Relaxed structures from a DFT study of F at the Σ3 (112)[1-10] symmetric tilt grain boundary in bcc Mo

They can include metastable forms and reference structures, such as a clean host or a free molecule. Learned potentials proposed many of the starting structures, and made any amorphous part.

A periodic cell (1 F and 120 Mo atoms), relaxed in r2SCAN with the first 18 atoms held:
121
Lattice="8.9117 0 0 4.4559 8.186 0 0 0 25.8702" pbc="T T T"
Mo 2.228 0.467 0
Mo 6.684 0.467 0
Mo 2.228 3.196 0
Mo 6.684 3.196 0
Mo 6.684 5.924 0
Mo 11.14 5.924 0
Mo 4.456 2.271 1.358
Mo 8.912 2.271 1.358
Mo 4.456 5 1.358
Mo 8.912 5 1.358
Mo 4.456 7.728 1.358
Mo 8.912 7.728 1.358
Mo 4.456 2.271 24.513
Mo 8.912 2.271 24.513
Mo 4.456 5 24.513
Mo 8.912 5 24.513
Mo 4.456 7.728 24.513
Mo 8.912 7.728 24.513
Mo 2.227 1.37 2.605
Mo 6.683 1.37 2.605
Mo 6.682 4.1 2.605
Mo 11.139 4.099 2.604
Mo 6.683 6.828 2.605
Mo 11.139 6.827 2.605
Mo 4.453 0.446 3.886
Mo 8.909 0.447 3.888
Mo 4.453 3.173 3.89
Mo 8.908 3.172 3.885
Mo 4.453 5.902 3.89
Mo 8.909 5.9 3.887
Mo 2.224 2.265 5.164
Mo 6.679 2.265 5.164
Mo 6.681 4.994 5.163
Mo 11.133 4.993 5.163
Mo 6.679 7.724 5.164
Mo 11.136 7.724 5.164
Mo 4.452 4.085 6.448
Mo 4.45 6.815 6.443
Mo 8.907 6.823 6.445
Mo 4.452 1.359 6.451
Mo 8.907 1.356 6.453
Mo 8.907 4.085 6.451
Mo 2.222 0.449 7.74
Mo 6.679 0.45 7.738
Mo 2.223 3.179 7.738
Mo 6.681 3.179 7.738
Mo 6.674 5.91 7.733
Mo 11.14 5.909 7.732
Mo 4.447 2.272 9.015
Mo 8.905 2.268 9.031
Mo 4.455 4.998 9.016
Mo 8.907 5.02 8.976
Mo 4.449 7.717 9.013
Mo 8.906 7.732 9.016
Mo 2.219 1.349 10.312
Mo 6.67 1.345 10.303
Mo 6.678 4.085 10.298
Mo 11.128 4.088 10.293
Mo 6.696 6.792 10.297
Mo 11.115 6.797 10.301
Mo 8.927 0.288 11.486
Mo 8.918 3.334 11.455
Mo 4.439 0.45 11.556
Mo 4.435 3.172 11.569
Mo 4.449 5.895 11.568
Mo 8.904 5.92 11.556
F 8.626 1.892 12.935
Mo 2.322 2.283 12.938
Mo 6.479 2.271 12.938
Mo 6.665 4.987 12.938
Mo 11.138 4.979 12.938
Mo 6.713 7.711 12.938
Mo 11.082 7.661 12.938
Mo 4.439 0.446 14.317
Mo 4.433 3.168 14.302
Mo 4.448 5.892 14.305
Mo 8.904 5.916 14.316
Mo 8.925 0.286 14.385
Mo 8.916 3.329 14.42
Mo 2.217 1.348 15.561
Mo 6.669 1.344 15.57
Mo 6.677 4.084 15.576
Mo 11.127 4.087 15.581
Mo 6.695 6.791 15.576
Mo 11.114 6.796 15.572
Mo 8.904 2.265 16.842
Mo 4.447 2.27 16.858
Mo 4.455 4.996 16.857
Mo 8.906 5.019 16.896
Mo 4.448 7.716 16.86
Mo 8.905 7.73 16.857
Mo 2.221 0.447 18.131
Mo 6.678 0.447 18.134
Mo 2.222 3.177 18.134
Mo 6.68 3.177 18.134
Mo 6.673 5.908 18.139
Mo 11.138 5.907 18.14
Mo 4.452 1.358 19.421
Mo 8.907 1.355 19.42
Mo 4.452 4.084 19.424
Mo 8.906 4.084 19.421
Mo 4.45 6.814 19.428
Mo 8.906 6.821 19.427
Mo 2.224 2.265 20.708
Mo 6.679 2.264 20.709
Mo 6.681 4.994 20.709
Mo 11.134 4.993 20.709
Mo 6.679 7.724 20.709
Mo 11.136 7.724 20.708
Mo 4.453 0.445 21.985
Mo 8.909 0.446 21.983
Mo 4.453 3.172 21.981
Mo 8.909 3.171 21.986
Mo 4.453 5.901 21.982
Mo 8.909 5.899 21.984
Mo 2.227 1.369 23.267
Mo 6.683 1.369 23.267
Mo 6.682 4.098 23.266
Mo 11.139 4.098 23.267
Mo 6.682 6.827 23.266
Mo 11.139 6.827 23.266

A periodic cell (1 F and 120 Mo atoms), relaxed in r2SCAN with the first 18 atoms held:
121
Lattice="8.9117 0 0 4.4559 8.186 0 0 0 25.8702" pbc="T T T"
Mo 2.228 0.467 0
Mo 6.684 0.467 0
Mo 2.228 3.196 0
Mo 6.684 3.196 0
Mo 6.684 5.924 0
Mo 11.14 5.924 0
Mo 4.456 2.271 1.358
Mo 8.912 2.271 1.358
Mo 4.456 5 1.358
Mo 8.912 5 1.358
Mo 4.456 7.728 1.358
Mo 8.912 7.728 1.358
Mo 4.456 2.271 24.513
Mo 8.912 2.271 24.513
Mo 4.456 5 24.513
Mo 8.912 5 24.513
Mo 4.456 7.728 24.513
Mo 8.912 7.728 24.513
Mo 2.226 1.371 2.603
Mo 6.682 1.371 2.602
Mo 6.681 4.1 2.602
Mo 11.138 4.1 2.603
Mo 6.681 6.828 2.603
Mo 11.138 6.828 2.603
Mo 4.45 0.445 3.885
Mo 8.907 0.448 3.884
Mo 4.452 3.174 3.885
Mo 8.906 3.174 3.883
Mo 4.451 5.904 3.888
Mo 8.908 5.902 3.886
Mo 2.221 2.268 5.162
Mo 6.675 2.267 5.16
Mo 6.678 4.996 5.16
Mo 11.131 4.995 5.159
Mo 6.678 7.724 5.16
Mo 11.132 7.726 5.159
Mo 4.445 1.362 6.444
Mo 8.905 1.363 6.443
Mo 4.45 4.092 6.445
Mo 8.9 4.092 6.446
Mo 4.451 6.817 6.436
Mo 8.902 6.819 6.448
Mo 2.22 0.452 7.733
Mo 6.671 0.454 7.722
Mo 2.221 3.187 7.732
Mo 6.672 3.183 7.732
Mo 6.675 5.914 7.738
Mo 11.133 5.909 7.728
Mo 4.448 2.282 9.002
Mo 8.91 2.284 9.002
Mo 4.45 5.01 9.01
Mo 8.897 5.003 9.001
Mo 4.435 7.731 8.99
Mo 8.903 7.73 9.016
Mo 2.235 1.374 10.254
Mo 6.654 1.359 10.282
Mo 2.225 4.086 10.284
Mo 6.685 4.088 10.302
Mo 6.676 6.817 10.318
Mo 11.101 6.791 10.287
Mo 8.748 0.398 11.406
Mo 8.909 3.236 11.544
Mo 8.929 5.894 11.544
Mo 4.446 0.468 11.554
Mo 4.478 3.215 11.558
Mo 4.445 5.929 11.561
F 1.094 0.903 12.935
Mo 6.722 2.222 12.938
Mo 2.448 2.475 12.936
Mo 6.693 4.937 12.939
Mo 11.158 5.025 12.939
Mo 6.834 7.487 12.941
Mo 11.056 7.737 12.939
Mo 4.446 0.46 14.318
Mo 4.478 3.207 14.312
Mo 8.909 3.227 14.329
Mo 4.445 5.921 14.31
Mo 8.93 5.886 14.329
Mo 8.748 0.388 14.462
Mo 2.234 1.368 15.619
Mo 6.655 1.354 15.59
Mo 2.226 4.08 15.589
Mo 6.686 4.083 15.572
Mo 6.676 6.811 15.555
Mo 11.1 6.785 15.588
Mo 4.448 2.276 16.871
Mo 8.91 2.278 16.87
Mo 4.45 5.003 16.863
Mo 8.897 4.997 16.872
Mo 4.435 7.725 16.882
Mo 8.903 7.725 16.857
Mo 2.22 0.446 18.139
Mo 2.22 3.182 18.14
Mo 6.673 3.177 18.14
Mo 6.674 5.908 18.135
Mo 11.133 5.904 18.144
Mo 6.67 0.449 18.15
Mo 4.446 1.358 19.427
Mo 8.906 1.359 19.428
Mo 4.451 4.088 19.427
Mo 8.899 4.088 19.427
Mo 4.451 6.813 19.436
Mo 8.902 6.814 19.424
Mo 2.222 2.266 20.71
Mo 6.675 2.265 20.713
Mo 6.679 4.993 20.712
Mo 11.131 4.993 20.713
Mo 6.679 7.722 20.712
Mo 11.133 7.724 20.713
Mo 4.45 0.442 21.986
Mo 8.907 0.445 21.987
Mo 4.452 3.171 21.986
Mo 8.906 3.172 21.988
Mo 4.451 5.902 21.983
Mo 8.908 5.9 21.986
Mo 2.227 1.37 23.269
Mo 6.682 1.369 23.269
Mo 6.682 4.098 23.268
Mo 11.138 4.098 23.269
Mo 6.681 6.826 23.268
Mo 11.137 6.826 23.268

A periodic cell (1 F and 120 Mo atoms), relaxed in r2SCAN with the first 18 atoms held:
121
Lattice="8.9117 0 0 4.4559 8.186 0 0 0 25.8702" pbc="T T T"
Mo 2.228 0.467 0
Mo 6.684 0.467 0
Mo 2.228 3.196 0
Mo 6.684 3.196 0
Mo 6.684 5.924 0
Mo 11.14 5.924 0
Mo 4.456 2.271 1.358
Mo 8.912 2.271 1.358
Mo 4.456 5 1.358
Mo 8.912 5 1.358
Mo 4.456 7.728 1.358
Mo 8.912 7.728 1.358
Mo 4.456 2.271 24.513
Mo 8.912 2.271 24.513
Mo 4.456 5 24.513
Mo 8.912 5 24.513
Mo 4.456 7.728 24.513
Mo 8.912 7.728 24.513
Mo 2.225 1.372 2.602
Mo 6.681 1.37 2.602
Mo 6.68 4.099 2.604
Mo 11.136 4.099 2.604
Mo 6.68 6.828 2.603
Mo 11.137 6.829 2.601
Mo 4.449 0.444 3.883
Mo 8.904 0.444 3.885
Mo 4.45 3.173 3.885
Mo 8.903 3.171 3.886
Mo 4.447 5.9 3.887
Mo 8.906 5.899 3.887
Mo 2.217 2.265 5.16
Mo 6.673 2.266 5.159
Mo 6.672 4.996 5.162
Mo 11.129 4.998 5.154
Mo 6.672 7.718 5.155
Mo 11.13 7.724 5.162
Mo 4.444 1.36 6.442
Mo 8.902 1.36 6.45
Mo 4.447 4.09 6.446
Mo 8.896 4.088 6.449
Mo 4.447 6.816 6.448
Mo 8.897 6.817 6.446
Mo 2.216 0.448 7.722
Mo 6.668 0.45 7.732
Mo 2.214 3.199 7.712
Mo 6.675 3.181 7.736
Mo 6.67 5.906 7.738
Mo 11.122 5.906 7.732
Mo 4.442 2.282 8.995
Mo 8.894 2.279 9.018
Mo 4.433 5.006 9.015
Mo 8.893 5.003 9.003
Mo 4.433 7.727 9.013
Mo 8.894 7.727 9.016
Mo 2.249 1.427 10.153
Mo 6.646 1.348 10.294
Mo 6.669 4.075 10.315
Mo 11.12 4.096 10.307
Mo 6.678 6.78 10.302
Mo 11.074 6.775 10.289
Mo 8.686 0.336 11.502
Mo 4.479 0.464 11.548
Mo 4.458 3.196 11.56
Mo 8.872 3.248 11.565
Mo 4.447 5.905 11.574
Mo 8.89 5.912 11.57
F 1.627 0.935 12.077
Mo 11.089 7.752 12.937
Mo 6.69 2.229 12.954
Mo 6.667 4.924 12.972
Mo 11.153 5.046 12.96
Mo 2.359 2.531 13.087
Mo 6.767 7.465 13.112
Mo 4.446 0.446 14.309
Mo 8.889 0.429 14.346
Mo 4.475 3.209 14.334
Mo 8.928 3.188 14.315
Mo 4.437 5.914 14.324
Mo 8.939 5.874 14.336
Mo 2.237 1.354 15.579
Mo 6.68 1.352 15.563
Mo 2.238 4.104 15.624
Mo 6.699 4.069 15.585
Mo 6.692 6.793 15.577
Mo 11.138 6.811 15.581
Mo 4.465 2.272 16.866
Mo 8.925 2.275 16.862
Mo 4.463 5.008 16.87
Mo 8.915 4.998 16.872
Mo 4.458 7.739 16.853
Mo 8.917 7.727 16.858
Mo 2.231 0.445 18.13
Mo 6.688 0.456 18.139
Mo 2.234 3.179 18.144
Mo 6.689 3.177 18.142
Mo 6.686 5.906 18.148
Mo 11.146 5.917 18.151
Mo 4.459 1.358 19.425
Mo 8.914 1.359 19.423
Mo 4.46 4.086 19.426
Mo 8.915 4.088 19.425
Mo 4.459 6.818 19.427
Mo 8.915 6.817 19.424
Mo 2.229 2.265 20.71
Mo 6.685 2.268 20.71
Mo 6.686 4.997 20.71
Mo 11.141 4.996 20.713
Mo 6.686 7.727 20.714
Mo 11.141 7.727 20.712
Mo 4.456 0.444 21.985
Mo 8.912 0.445 21.985
Mo 4.457 3.173 21.984
Mo 8.913 3.173 21.985
Mo 4.457 5.902 21.983
Mo 8.914 5.902 21.985
Mo 2.229 1.371 23.268
Mo 6.684 1.371 23.267
Mo 6.685 4.098 23.269
Mo 11.141 4.099 23.268
Mo 6.684 6.827 23.267
Mo 11.14 6.827 23.268

A periodic cell (1 F and 120 Mo atoms), relaxed in r2SCAN with the first 18 atoms held:
121
Lattice="8.9117 0 0 4.4559 8.186 0 0 0 25.8702" pbc="T T T"
Mo 2.228 0.467 0
Mo 6.684 0.467 0
Mo 2.228 3.196 0
Mo 6.684 3.196 0
Mo 6.684 5.924 0
Mo 11.14 5.924 0
Mo 4.456 2.271 1.358
Mo 8.912 2.271 1.358
Mo 4.456 5 1.358
Mo 8.912 5 1.358
Mo 4.456 7.728 1.358
Mo 8.912 7.728 1.358
Mo 4.456 2.271 24.513
Mo 8.912 2.271 24.513
Mo 4.456 5 24.513
Mo 8.912 5 24.513
Mo 4.456 7.728 24.513
Mo 8.912 7.728 24.513
Mo 2.228 1.365 2.602
Mo 6.684 1.365 2.603
Mo 2.229 4.093 2.603
Mo 6.685 4.093 2.602
Mo 6.684 6.822 2.603
Mo 11.141 6.822 2.603
Mo 4.457 0.433 3.885
Mo 8.912 0.434 3.884
Mo 4.457 3.163 3.886
Mo 8.912 3.162 3.886
Mo 4.457 5.891 3.886
Mo 8.914 5.891 3.887
Mo 2.229 2.251 5.16
Mo 6.684 2.252 5.161
Mo 6.685 4.98 5.161
Mo 11.141 4.98 5.158
Mo 6.685 7.709 5.156
Mo 11.141 7.708 5.162
Mo 4.459 1.338 6.446
Mo 8.914 1.34 6.448
Mo 4.458 4.066 6.447
Mo 8.916 4.065 6.449
Mo 4.457 6.794 6.446
Mo 8.917 6.792 6.447
Mo 2.233 0.425 7.727
Mo 6.688 0.425 7.727
Mo 2.235 3.16 7.724
Mo 6.687 3.153 7.732
Mo 6.688 5.877 7.723
Mo 11.143 5.882 7.734
Mo 4.462 2.247 9.011
Mo 8.915 2.242 9.013
Mo 4.461 4.971 9.014
Mo 8.916 4.957 9.014
Mo 4.456 7.696 9.001
Mo 8.922 7.693 8.999
Mo 2.237 1.334 10.257
Mo 6.68 1.319 10.29
Mo 2.231 4.035 10.297
Mo 6.686 4.043 10.296
Mo 6.704 6.768 10.272
Mo 11.134 6.767 10.298
Mo 4.47 0.423 11.533
Mo 8.908 0.401 11.5
Mo 4.458 5.875 11.542
Mo 8.922 3.106 11.584
Mo 4.442 3.154 11.57
Mo 8.922 5.829 11.553
Mo 6.842 7.673 12.652
Mo 2.218 2.241 12.916
Mo 6.638 2.233 12.869
Mo 6.681 4.904 12.875
Mo 11.111 4.974 12.932
Mo 11.105 7.67 12.895
Mo 8.679 0.874 14.194
F 5.496 7.454 14.2
Mo 4.432 0.483 14.306
Mo 4.417 3.195 14.29
Mo 8.875 3.355 14.308
Mo 4.318 5.753 14.31
Mo 8.912 5.997 14.313
Mo 2.215 1.44 15.596
Mo 6.628 1.418 15.569
Mo 6.65 4.131 15.567
Mo 11.101 4.1 15.588
Mo 11.146 6.867 15.554
Mo 6.77 6.785 15.66
Mo 4.425 2.304 16.86
Mo 8.891 2.316 16.86
Mo 4.432 5.03 16.852
Mo 8.924 5.041 16.874
Mo 4.422 7.777 16.887
Mo 8.906 7.765 16.863
Mo 2.208 0.484 18.136
Mo 6.674 0.482 18.142
Mo 2.215 3.204 18.142
Mo 6.669 3.212 18.133
Mo 6.679 5.934 18.144
Mo 11.124 5.93 18.133
Mo 4.447 1.38 19.423
Mo 8.901 1.389 19.425
Mo 4.448 4.113 19.42
Mo 8.895 4.111 19.427
Mo 4.448 6.841 19.419
Mo 8.904 6.844 19.43
Mo 2.221 2.284 20.71
Mo 6.673 2.284 20.71
Mo 6.673 5.012 20.716
Mo 11.133 5.014 20.707
Mo 6.673 7.739 20.708
Mo 11.134 7.741 20.709
Mo 4.452 0.455 21.987
Mo 8.904 0.456 21.982
Mo 4.449 3.184 21.984
Mo 8.908 3.183 21.985
Mo 4.449 5.911 21.983
Mo 8.907 5.913 21.984
Mo 2.225 1.376 23.268
Mo 6.681 1.375 23.268
Mo 6.682 4.105 23.267
Mo 11.136 4.104 23.269
Mo 6.681 6.835 23.268
Mo 11.137 6.832 23.268

A periodic cell (1 F and 119 Mo atoms), relaxed in r2SCAN with the first 18 atoms held:
120
Lattice="8.9117 0 0 4.4559 8.186 0 0 0 25.8702" pbc="T T T"
Mo 2.228 0.467 0
Mo 6.684 0.467 0
Mo 2.228 3.196 0
Mo 6.684 3.196 0
Mo 6.684 5.924 0
Mo 11.14 5.924 0
Mo 4.456 2.271 1.358
Mo 8.912 2.271 1.358
Mo 4.456 5 1.358
Mo 8.912 5 1.358
Mo 4.456 7.728 1.358
Mo 8.912 7.728 1.358
Mo 4.456 2.271 24.513
Mo 8.912 2.271 24.513
Mo 4.456 5 24.513
Mo 8.912 5 24.513
Mo 4.456 7.728 24.513
Mo 8.912 7.728 24.513
Mo 2.227 1.38 2.62
Mo 6.684 1.384 2.617
Mo 6.684 4.11 2.616
Mo 11.139 4.112 2.617
Mo 6.684 6.838 2.616
Mo 11.139 6.839 2.618
Mo 4.454 0.471 3.904
Mo 8.91 0.471 3.903
Mo 4.454 3.198 3.9
Mo 8.911 3.198 3.901
Mo 4.46 5.929 3.901
Mo 8.906 5.929 3.901
Mo 2.226 2.299 5.183
Mo 6.681 2.296 5.188
Mo 6.682 5.023 5.193
Mo 11.137 5.019 5.194
Mo 6.682 7.761 5.201
Mo 11.138 7.755 5.18
Mo 4.454 1.41 6.476
Mo 8.91 1.41 6.477
Mo 4.449 4.134 6.468
Mo 8.915 4.134 6.468
Mo 4.452 6.858 6.463
Mo 8.913 6.858 6.463
Mo 2.225 0.498 7.772
Mo 6.682 0.494 7.759
Mo 2.226 3.21 7.797
Mo 6.682 3.226 7.774
Mo 6.682 5.959 7.765
Mo 11.137 5.965 7.77
Mo 4.454 2.341 9.047
Mo 8.908 2.341 9.047
Mo 4.439 5.059 9.032
Mo 8.922 5.059 9.033
Mo 4.453 7.8 9.022
Mo 8.908 7.801 9.022
Mo 6.679 1.41 10.336
Mo 11.135 4.141 10.337
Mo 6.678 4.169 10.323
Mo 6.679 6.844 10.278
Mo 11.134 6.863 10.34
F 2.223 0.876 11.274
Mo 4.471 0.588 11.549
Mo 4.468 3.308 11.547
Mo 8.885 3.307 11.548
Mo 8.881 0.588 11.55
Mo 4.456 6.03 11.571
Mo 8.896 6.03 11.571
Mo 6.674 2.225 12.943
Mo 2.218 2.291 12.931
Mo 11.131 7.726 12.934
Mo 6.674 4.954 12.963
Mo 11.13 4.969 12.95
Mo 6.673 7.566 13.035
Mo 4.445 0.372 14.281
Mo 8.904 0.373 14.283
Mo 4.426 3.103 14.271
Mo 8.924 3.104 14.271
Mo 4.428 5.825 14.292
Mo 8.922 5.825 14.292
Mo 2.221 1.294 15.53
Mo 6.676 1.301 15.537
Mo 6.677 4.022 15.546
Mo 6.677 6.754 15.542
Mo 2.221 4.023 15.56
Mo 11.133 6.756 15.555
Mo 4.449 2.222 16.825
Mo 8.908 2.223 16.826
Mo 4.454 4.95 16.831
Mo 8.903 4.951 16.831
Mo 4.452 7.684 16.825
Mo 8.905 7.684 16.825
Mo 2.223 0.41 18.109
Mo 6.68 0.415 18.114
Mo 2.223 3.139 18.11
Mo 6.68 3.14 18.113
Mo 6.679 5.867 18.12
Mo 11.135 5.872 18.115
Mo 4.452 1.328 19.399
Mo 8.908 1.327 19.399
Mo 4.451 4.054 19.401
Mo 8.909 4.055 19.401
Mo 4.452 6.785 19.401
Mo 8.908 6.785 19.4
Mo 2.224 2.242 20.693
Mo 6.68 2.244 20.692
Mo 6.68 4.973 20.692
Mo 11.136 4.972 20.693
Mo 6.68 7.703 20.696
Mo 11.136 7.702 20.693
Mo 4.453 0.428 21.973
Mo 8.909 0.428 21.973
Mo 4.454 3.157 21.973
Mo 8.908 3.157 21.972
Mo 4.453 5.886 21.972
Mo 8.909 5.885 21.973
Mo 2.227 1.363 23.259
Mo 6.683 1.361 23.258
Mo 2.227 4.09 23.259
Mo 6.683 4.088 23.259
Mo 6.683 6.818 23.257
Mo 11.139 6.818 23.259

A periodic cell (1 F and 119 Mo atoms), relaxed in r2SCAN with the first 18 atoms held:
120
Lattice="8.9117 0 0 4.4559 8.186 0 0 0 25.8702" pbc="T T T"
Mo 2.228 0.467 0
Mo 6.684 0.467 0
Mo 2.228 3.196 0
Mo 6.684 3.196 0
Mo 6.684 5.924 0
Mo 11.14 5.924 0
Mo 4.456 2.271 1.358
Mo 8.912 2.271 1.358
Mo 4.456 5 1.358
Mo 8.912 5 1.358
Mo 4.456 7.728 1.358
Mo 8.912 7.728 1.358
Mo 4.456 2.271 24.513
Mo 8.912 2.271 24.513
Mo 4.456 5 24.513
Mo 8.912 5 24.513
Mo 4.456 7.728 24.513
Mo 8.912 7.728 24.513
Mo 2.227 1.361 2.611
Mo 6.683 1.361 2.61
Mo 2.228 4.089 2.611
Mo 6.683 4.089 2.612
Mo 6.683 6.817 2.614
Mo 11.139 6.817 2.612
Mo 4.455 0.425 3.896
Mo 8.908 0.425 3.896
Mo 4.454 3.153 3.898
Mo 8.91 3.153 3.897
Mo 4.454 5.883 3.898
Mo 8.911 5.882 3.897
Mo 2.225 2.233 5.176
Mo 6.681 2.241 5.179
Mo 6.681 4.966 5.173
Mo 11.136 4.97 5.176
Mo 6.681 7.698 5.176
Mo 11.137 7.701 5.177
Mo 4.454 1.328 6.474
Mo 8.91 1.328 6.473
Mo 4.453 4.054 6.47
Mo 8.91 4.054 6.469
Mo 4.463 6.783 6.468
Mo 8.901 6.783 6.468
Mo 11.138 5.871 7.748
Mo 2.226 0.412 7.769
Mo 6.682 0.406 7.757
Mo 2.226 3.139 7.755
Mo 6.682 3.138 7.766
Mo 6.682 5.864 7.762
Mo 4.452 2.219 9.05
Mo 8.908 2.219 9.049
Mo 4.445 4.945 9.041
Mo 8.915 4.944 9.041
Mo 4.444 7.672 9.031
Mo 8.917 7.672 9.031
Mo 2.221 1.232 10.306
Mo 6.678 1.288 10.315
Mo 6.679 4.005 10.342
Mo 2.223 4.071 10.255
Mo 6.678 6.744 10.315
Mo 11.134 6.743 10.335
Mo 4.458 0.347 11.582
Mo 8.896 0.349 11.58
Mo 4.488 3.067 11.632
Mo 8.866 3.067 11.634
Mo 4.454 5.826 11.575
Mo 8.9 5.826 11.575
F 2.221 2.946 12.127
Mo 6.674 2.226 12.902
Mo 6.674 5.027 12.927
Mo 6.673 7.726 12.928
Mo 11.132 7.682 12.922
Mo 11.13 4.955 13.028
Mo 4.428 0.546 14.257
Mo 8.924 0.547 14.257
Mo 4.483 3.256 14.329
Mo 8.868 3.256 14.326
Mo 4.434 5.976 14.294
Mo 8.917 5.977 14.293
Mo 2.22 1.429 15.501
Mo 6.677 1.385 15.542
Mo 6.677 4.12 15.53
Mo 6.677 6.867 15.526
Mo 11.133 6.879 15.539
Mo 11.133 4.127 15.563
Mo 4.454 2.326 16.827
Mo 8.905 2.326 16.827
Mo 4.448 5.069 16.843
Mo 8.911 5.068 16.842
Mo 4.457 7.788 16.821
Mo 8.902 7.788 16.821
Mo 2.225 0.504 18.091
Mo 6.68 0.493 18.112
Mo 2.225 3.227 18.109
Mo 6.681 3.224 18.102
Mo 6.681 5.952 18.096
Mo 11.136 5.957 18.105
Mo 4.454 1.398 19.395
Mo 8.909 1.398 19.395
Mo 4.454 4.127 19.403
Mo 8.909 4.127 19.403
Mo 4.461 6.862 19.402
Mo 8.902 6.861 19.401
Mo 2.225 2.291 20.686
Mo 6.681 2.297 20.688
Mo 6.682 5.023 20.688
Mo 11.137 5.027 20.688
Mo 6.681 7.751 20.686
Mo 11.138 7.753 20.687
Mo 4.455 0.465 21.971
Mo 8.91 0.465 21.972
Mo 4.454 3.193 21.969
Mo 8.912 3.193 21.97
Mo 4.454 5.921 21.971
Mo 8.91 5.921 21.971
Mo 2.228 1.38 23.256
Mo 6.684 1.379 23.256
Mo 6.684 4.109 23.259
Mo 11.14 4.108 23.257
Mo 6.684 6.838 23.256
Mo 11.139 6.838 23.258

A periodic cell (1 F and 120 Mo atoms), relaxed in r2SCAN with the first 18 atoms held:
121
Lattice="8.9117 0 0 4.4559 8.186 0 0 0 25.8702" pbc="T T T"
Mo 2.228 0.467 0
Mo 6.684 0.467 0
Mo 2.228 3.196 0
Mo 6.684 3.196 0
Mo 6.684 5.924 0
Mo 11.14 5.924 0
Mo 4.456 2.271 1.358
Mo 8.912 2.271 1.358
Mo 4.456 5 1.358
Mo 8.912 5 1.358
Mo 4.456 7.728 1.358
Mo 8.912 7.728 1.358
Mo 4.456 2.271 24.513
Mo 8.912 2.271 24.513
Mo 4.456 5 24.513
Mo 8.912 5 24.513
Mo 4.456 7.728 24.513
Mo 8.912 7.728 24.513
Mo 2.227 1.371 2.605
Mo 6.683 1.371 2.605
Mo 6.682 4.1 2.605
Mo 11.139 4.1 2.605
Mo 6.683 6.828 2.605
Mo 11.139 6.829 2.605
Mo 4.453 0.447 3.886
Mo 8.908 0.449 3.888
Mo 4.454 3.175 3.89
Mo 8.909 3.173 3.886
Mo 4.454 5.904 3.89
Mo 8.909 5.901 3.887
Mo 2.224 2.267 5.164
Mo 6.679 2.267 5.164
Mo 6.681 4.995 5.164
Mo 11.134 4.995 5.163
Mo 6.68 7.726 5.164
Mo 11.136 7.726 5.164
Mo 4.452 4.087 6.448
Mo 4.453 6.817 6.443
Mo 8.909 6.825 6.445
Mo 4.452 1.362 6.451
Mo 8.909 1.359 6.452
Mo 8.909 4.087 6.45
Mo 2.225 0.452 7.739
Mo 6.682 0.453 7.741
Mo 2.222 3.181 7.739
Mo 6.68 3.182 7.738
Mo 6.676 5.913 7.732
Mo 11.141 5.912 7.733
Mo 4.453 2.275 9.015
Mo 8.909 2.271 9.031
Mo 4.446 5.002 9.016
Mo 8.906 5.023 8.977
Mo 4.452 7.72 9.013
Mo 8.908 7.735 9.016
Mo 2.228 1.348 10.303
Mo 6.679 1.353 10.312
Mo 6.682 4.092 10.293
Mo 11.131 4.088 10.298
Mo 6.695 6.801 10.302
Mo 11.114 6.796 10.297
Mo 8.88 0.292 11.485
Mo 8.89 3.337 11.455
Mo 4.456 0.453 11.556
Mo 4.462 3.175 11.568
Mo 4.446 5.898 11.567
Mo 8.903 5.924 11.556
F 9.182 1.894 12.936
Mo 2.417 2.275 12.937
Mo 6.572 2.287 12.939
Mo 6.667 4.981 12.938
Mo 11.14 4.993 12.938
Mo 6.721 7.663 12.938
Mo 11.091 7.715 12.938
Mo 4.455 0.45 14.316
Mo 4.461 3.171 14.303
Mo 4.445 5.895 14.305
Mo 8.902 5.919 14.316
Mo 8.879 0.289 14.385
Mo 8.889 3.332 14.42
Mo 2.227 1.347 15.57
Mo 6.678 1.351 15.561
Mo 6.681 4.091 15.581
Mo 11.131 4.086 15.576
Mo 6.695 6.799 15.571
Mo 11.113 6.794 15.576
Mo 8.907 2.268 16.842
Mo 4.452 2.273 16.858
Mo 4.446 4.998 16.857
Mo 8.905 5.022 16.896
Mo 4.451 7.718 16.86
Mo 8.907 7.733 16.857
Mo 2.224 0.449 18.133
Mo 6.681 0.45 18.131
Mo 2.221 3.179 18.133
Mo 6.679 3.18 18.134
Mo 6.675 5.91 18.14
Mo 11.14 5.909 18.139
Mo 4.452 1.36 19.421
Mo 8.908 1.357 19.42
Mo 4.451 4.086 19.424
Mo 8.908 4.086 19.422
Mo 4.452 6.815 19.428
Mo 8.908 6.824 19.427
Mo 2.224 2.266 20.708
Mo 6.679 2.266 20.708
Mo 6.682 4.995 20.708
Mo 11.134 4.995 20.709
Mo 6.68 7.726 20.708
Mo 11.136 7.725 20.709
Mo 4.453 0.446 21.985
Mo 8.909 0.447 21.983
Mo 4.453 3.174 21.981
Mo 8.909 3.172 21.986
Mo 4.453 5.903 21.981
Mo 8.909 5.9 21.984
Mo 2.228 1.369 23.267
Mo 6.683 1.37 23.267
Mo 6.683 4.099 23.267
Mo 11.14 4.099 23.266
Mo 6.683 6.827 23.266
Mo 11.139 6.828 23.267
